Relaxed structures: Mo3Si on CdSe(0001)

The contact is strained to fit the semiconductor's face, in one or more orientations, and the learned potential PET-MAD chose the terminations. DFT then relaxed each cell, with the semiconductor's middle held.

A periodic cell with two interfaces (Cd49Mo81Se58Si28), relaxed in r2SCAN:
216
Lattice="-2.1731 11.2916 0 -8.6923 -7.5277 0 2.7492 7.6472 40.6172" pbc="T T T"
Se -8.692 -5.019 1.332
Se -6.519 -1.255 1.332
Se -2.173 -1.255 1.332
Se -8.692 2.509 1.332
Se -4.346 2.509 1.332
Se -6.519 6.273 1.332
Se -2.173 6.273 1.332
Cd -6.519 -3.764 2.212
Cd -8.692 0 2.212
Cd -4.346 0 2.212
Cd -6.519 3.764 2.212
Cd -2.173 3.764 2.212
Cd -4.346 7.528 2.212
Cd -2.173 11.292 2.212
Se -6.519 -3.764 4.877
Se -8.692 0 4.877
Se -4.346 0 4.877
Se -6.519 3.764 4.877
Se -2.173 3.764 4.877
Se -4.346 7.528 4.877
Se -2.173 11.292 4.877
Cd -6.519 -1.255 5.757
Cd -8.692 2.509 5.757
Cd -4.346 2.509 5.757
Cd 0 2.509 5.757
Cd -6.519 6.273 5.757
Cd -2.173 6.273 5.757
Cd -4.346 10.037 5.757
Se -6.552 -1.312 8.44
Se -8.678 2.533 8.384
Se -4.396 2.472 8.357
Se -0.008 2.491 8.428
Se -6.571 6.163 8.413
Se -2.119 6.237 8.499
Se -4.378 10.032 8.459
Cd -4.385 7.45 8.859
Cd -2.222 3.676 9.231
Cd -6.541 -3.809 9.37
Cd -4.354 -0.048 9.4
Cd -8.622 0.063 9.356
Cd -2.219 11.224 9.375
Cd -6.522 3.664 9.494
Se -5.764 1.024 11.356
Se -9.496 4.542 11.428
Se -2.768 2.739 11.776
Se -7.398 7.786 11.78
Se -0.848 8.669 11.771
Se -6.147 4.243 12.128
Se -4.439 10.208 12.242
Se -0.088 5.145 12.265
Se -3.678 6.468 13.159
Si -5.922 0.086 13.393
Si -1.626 12.761 13.4
Mo -4.655 2.489 13.531
Mo -8.929 2.916 13.552
Mo -2.201 1.198 13.732
Mo -6.565 6.287 13.708
Mo -2.476 8.911 13.741
Mo -6.839 -3.616 13.764
Mo -8.689 -0.065 13.772
Mo -2.223 4.094 13.791
Mo -6.556 9.159 13.752
Si -6.658 3.86 14.642
Si -0.121 5.152 14.803
Si -4.47 10.166 14.78
Mo -7.104 1.346 15.22
Mo -4.219 4.834 15.205
Mo -4.899 7.592 15.227
Mo -6.37 -1.464 15.292
Mo -4.288 0.556 15.281
Mo -0.586 2.592 15.28
Mo -8.637 5.585 15.255
Mo -2.15 6.812 15.264
Mo -2.029 11.069 15.267
Si -3.042 2.691 15.959
Si -7.346 7.676 15.992
Si -0.846 8.892 15.974
Mo -5.555 2.643 16.697
Mo -8.29 3.587 16.708
Mo -6.089 5.453 16.729
Mo 0.951 3.88 16.78
Mo -1.762 4.878 16.786
Mo 0.441 6.719 16.793
Mo -3.408 8.899 16.775
Mo -6.112 9.883 16.773
Mo -3.913 11.753 16.772
Si -5.924 0.155 17.422
Si -3.758 6.404 17.426
Si -1.567 12.682 17.435
Mo -6.281 -2.371 18.209
Mo -3.565 1.071 18.202
Mo -7.9 1.72 18.192
Mo -1.395 2.961 18.197
Mo -4.118 3.903 18.169
Mo -7.905 6.082 18.18
Mo -1.4 7.353 18.196
Mo -5.728 7.978 18.202
Mo -1.942 10.175 18.188
Si -6.641 3.902 18.922
Si -0.131 5.157 18.956
Si -4.467 10.172 18.951
Mo -5.368 6.088 19.644
Mo -0.478 11.43 19.649
Mo -4.836 -1.115 19.668
Mo -7.544 -0.171 19.653
Mo -5.381 1.702 19.652
Mo -2.666 5.155 19.659
Mo -3.207 7.974 19.672
Mo -3.201 12.369 19.66
Mo -1.029 14.253 19.658
Si -3.025 2.651 20.372
Si -7.366 7.658 20.372
Si -0.846 8.924 20.369
Mo -7.181 -2.051 21.127
Mo -3.395 0.143 21.126
Mo -7.185 2.326 21.116
Mo -0.669 3.58 21.129
Mo -5.015 4.212 21.142
Mo -7.736 5.162 21.128
Mo -1.213 6.415 21.133
Mo -5.016 8.6 21.137
Mo -2.832 10.487 21.136
Si -5.92 0.138 21.911
Si -3.748 6.405 21.886
Si -1.573 12.679 21.872
Mo -1.918 1.375 22.564
Mo -4.641 2.298 22.55
Mo -2.493 4.214 22.557
Mo -6.27 6.427 22.558
Mo -9.024 7.347 22.559
Mo 0.259 7.689 22.554
Mo -2.467 8.586 22.555
Mo -6.853 9.238 22.553
Mo -0.29 10.51 22.562
Si -6.611 3.884 23.35
Si -4.497 10.157 23.348
Si -0.123 5.188 23.355
Mo -6.546 -1.397 24.094
Mo -4.274 0.355 24.105
Mo -6.927 1.451 24.104
Mo -4.355 4.859 24.061
Mo -8.617 5.393 24.052
Mo -2.095 6.647 24.061
Mo -4.772 7.721 24.06
Mo -2.186 11.131 24.051
Mo -2.598 13.99 24.057
Si -3.007 2.602 24.569
Si -7.415 7.674 24.562
Si -0.812 8.951 24.567
Mo -5.341 2.827 25.581
Mo -1.66 4.553 25.582
Mo -6.403 5.532 25.578
Mo 0.161 6.814 25.583
Mo -3.166 9.146 25.58
Mo -6.047 9.582 25.575
Mo 0.51 11.051 25.614
Mo -4.029 11.699 25.616
Mo -1.18 15.308 25.621
Si -5.919 0.136 26.051
Se -3.749 6.407 26.083
Si -1.577 12.677 26.101
Se -3.019 2.84 27.271
Se -7.206 7.578 27.258
Se -1.025 8.799 27.277
Se -6.434 3.901 27.59
Se -0.226 5.332 27.589
Se -4.572 9.978 27.586
Cd -0.428 11.411 28.506
Cd -3.241 12.299 28.514
Cd -1.074 14.296 28.513
Cd -5.933 0.116 28.566
Cd -3.862 4.713 28.991
Cd -2.245 7.151 28.995
Cd -5.167 7.331 28.985
Se -5.939 0.12 31.168
Se 0.526 11.372 31.153
Se -3.773 11.482 31.154
Se -1.531 15.149 31.155
Se -3.775 3.851 31.49
Se -5.965 7.674 31.484
Se -1.562 7.658 31.497
Cd -6.046 2.628 32.18
Cd 0.634 6.303 32.18
Cd -5.887 10.251 32.179
Cd -1.641 10.257 32.193
Cd 0.52 13.831 32.192
Cd -3.659 13.917 32.194
Cd -3.77 6.393 32.269
Se -5.943 2.629 34.861
Se -3.77 6.393 34.861
Se 0.576 6.393 34.861
Se -5.943 10.156 34.861
Se -1.597 10.156 34.861
Se -3.77 13.92 34.861
Se 0.576 13.92 34.861
Cd -5.943 0.12 35.74
Cd -3.77 3.883 35.74
Cd -5.943 7.647 35.74
Cd -1.597 7.647 35.74
Cd -3.77 11.411 35.74
Cd 0.576 11.411 35.74
Cd -1.597 15.175 35.74
Se -5.943 0.12 38.405
Se -3.77 3.883 38.405
Se -5.943 7.647 38.405
Se -1.597 7.647 38.405
Se -3.77 11.411 38.405
Se 0.576 11.411 38.405
Se -1.597 15.175 38.405
Cd -5.943 2.629 39.285
Cd -3.77 6.393 39.285
Cd 0.576 6.393 39.285
Cd -5.943 10.156 39.285
Cd -1.597 10.156 39.285
Cd -3.77 13.92 39.285
Cd 0.576 13.92 39.285
